Relaxed surfaces of AlBrF4 (P21/c)

Miller indices refer to the conventional cell with roughly a = 7.0 Å, b = 5.2 Å, c = 5.1 Å, beta = 111.8°. A slab's termination, or an adsorbate's site, needn't be the most stable one. Unless it was free, the lattice is the bulk crystal's, which may come from another functional.

A (100) slab (4 Al, 4 Br and 16 F atoms), relaxed in r2SCAN with the first 10 atoms held:
24
Lattice="5.0654 0 0 0 5.1113 0 0 0 27.3938" pbc="T T F"
Al 0 0 11.892
F 3.674 1.149 11.929
F 1.141 1.406 11.929
Al 2.533 2.556 11.892
F 3.925 3.705 11.854
F 1.392 3.962 11.854
F 2.612 2.609 13.697
F 0.08 5.058 13.697
Br 3.899 0 15.26
Br 1.367 2.556 15.26
F 3.714 3.803 6.608
Br 3.222 3.136 8.206
Br 1.437 4.551 8.872
F 4.938 0.211 10.081
F 2.612 2.332 10.098
F 0 2.519 16.712
F 2.777 0.047 16.932
Al 0.201 2.562 18.447
F 1.432 1.317 18.624
F 1.463 3.783 18.571
F 4.074 3.827 18.736
Al 2.746 0.008 18.822
F 4.038 1.344 18.788
F 2.623 5.08 20.473

A (100) slab (4 Al, 4 Br and 16 F atoms), relaxed in r2SCAN with the first 12 atoms held:
24
Lattice="5.0654 0 0 0 5.1113 0 0 0 25.8305" pbc="T T F"
Al 0 0 10.328
Al 2.533 2.556 10.328
F 3.925 3.705 10.291
F 1.392 3.962 10.291
F 3.674 1.149 10.366
F 1.141 1.406 10.366
F 2.612 2.609 12.134
F 0.08 5.058 12.134
Br 3.899 0 13.697
Br 1.367 2.556 13.697
F 2.653 0.053 15.26
F 0.121 2.502 15.26
Br 1.192 3.839 6.484
Br 3.724 3.828 6.484
F 5.053 0.056 8.569
F 2.52 2.5 8.569
F 1.611 3.715 16.966
F 4.143 3.952 16.966
F 1.385 1.166 17.071
F 3.918 1.389 17.071
Al 0.233 2.564 17.217
Al 2.766 5.103 17.217
F 0.241 2.643 18.914
F 2.774 5.024 18.914

A (100) slab (4 Al, 4 Br and 16 F atoms), relaxed in r2SCAN with the first 12 atoms held:
24
Lattice="5.0654 0 0 0 5.1113 0 0 0 25.8305" pbc="T T F"
Al 0 0 10.328
Al 2.533 2.556 10.328
F 3.925 3.705 10.291
F 1.392 3.962 10.291
F 3.674 1.149 10.366
F 1.141 1.406 10.366
F 2.612 2.609 12.134
F 0.08 5.058 12.134
Br 3.899 0 13.697
Br 1.367 2.556 13.697
F 2.653 0.053 15.26
F 0.121 2.502 15.26
Br 3.946 3.499 6.549
Br 1.413 4.168 6.549
F 5.038 0.069 8.568
F 2.505 2.486 8.568
F 1.606 3.717 16.973
F 4.139 3.95 16.973
F 1.384 1.168 17.066
F 3.916 1.388 17.066
Al 0.23 2.562 17.215
Al 2.763 5.105 17.215
F 0.234 2.63 18.915
F 2.767 5.037 18.915

A (110) slab (6 Al, 6 Br and 24 F atoms), relaxed in r2SCAN with the first 16 atoms held:
36
Lattice="5.0654 0 0 2.3324 8.4565 0 0 0 26.2821" pbc="T T F"
F 2.453 2.951 11.032
F 3.674 0.665 11.068
F 2.412 6.986 11.178
F 1.141 0.82 11.273
Al 2.533 1.545 12.166
Br 6.232 5.773 12.166
F 3.925 2.269 13.058
F 4.986 4.56 13.153
F 2.612 0.139 13.299
F 1.392 2.425 13.263
Al 5.065 3.089 14.202
Br 3.699 7.318 14.202
F 3.674 3.754 15.14
F 2.453 6.04 15.104
F 5.145 1.619 15.25
F 1.141 3.909 15.345
F 4.701 6.332 7.012
F 2.506 0.65 7.107
Al 4.882 7.68 7.926
Br 3.003 3.27 8.07
F 5.15 1.38 9.037
F 6.275 7.584 8.963
F 5.339 4.897 9.181
F 3.721 7.65 9.217
Br 3.99 4.014 9.955
Al 5.079 0.066 10.089
Al 2.578 4.635 16.242
F 4.021 5.456 16.98
F 4.773 7.829 16.973
Br 4.593 0.632 17.095
F 6.538 5.638 17.341
F 2.778 3.494 17.549
Br 1.154 1.993 17.908
Al 5.114 6.463 17.887
F 6.591 8.019 18.591
F 4.731 6.275 19.464

A (210) slab (8 Al, 8 Br and 32 F atoms), relaxed in r2SCAN with the first 18 atoms held:
48
Lattice="5.0654 0 0 2.3324 12.2429 0 0 0 25.0291" pbc="T T F"
F 2.412 11.205 10.445
F 3.925 3.114 10.975
F 1.392 3.329 11.116
F 2.453 7.351 11.65
Al 5.065 4.268 11.78
Br 6.232 10.389 11.78
F 2.612 1.185 11.91
F 3.674 5.207 12.444
F 1.141 5.421 12.585
F 4.986 9.574 13.115
Br 1.367 0.28 13.186
Al 2.533 6.402 13.186
F 5.145 3.23 13.258
F 3.925 7.382 13.787
F 6.457 7.597 13.929
F 2.453 11.619 14.462
Br 3.899 2.414 14.593
Al 5.065 8.536 14.593
F 4.725 9.912 6.157
F 1.396 5.903 6.637
F 4.962 0.954 7.548
Al 4.886 10.255 7.736
Br 4.114 4.092 8.048
F 6.381 10.889 8.228
Br 5.856 5.614 8.294
F 3.779 11.34 8.407
F 4.734 8.81 8.664
F 2.417 2.872 8.753
Al 5.031 0.101 8.98
F 3.559 0.809 9.701
F 1.04 1.16 9.922
Br 3.555 8.07 10.249
Al 2.496 2.123 10.348
F 5.159 5.379 10.38
F 2.442 5.345 14.625
F 3.59 9.419 15.123
F 6.102 9.849 15.294
Al 2.523 10.537 15.99
F 2.62 1.764 16.097
F 5.229 7.73 16.162
F 4.018 11.55 16.463
Br 1.779 5.044 16.713
F 6.629 12.013 16.756
Br 3.552 6.547 16.913
Al 2.776 0.4 17.148
F 2.49 9.741 17.456
F 1.215 4.731 18.38
F 2.511 0.852 18.684
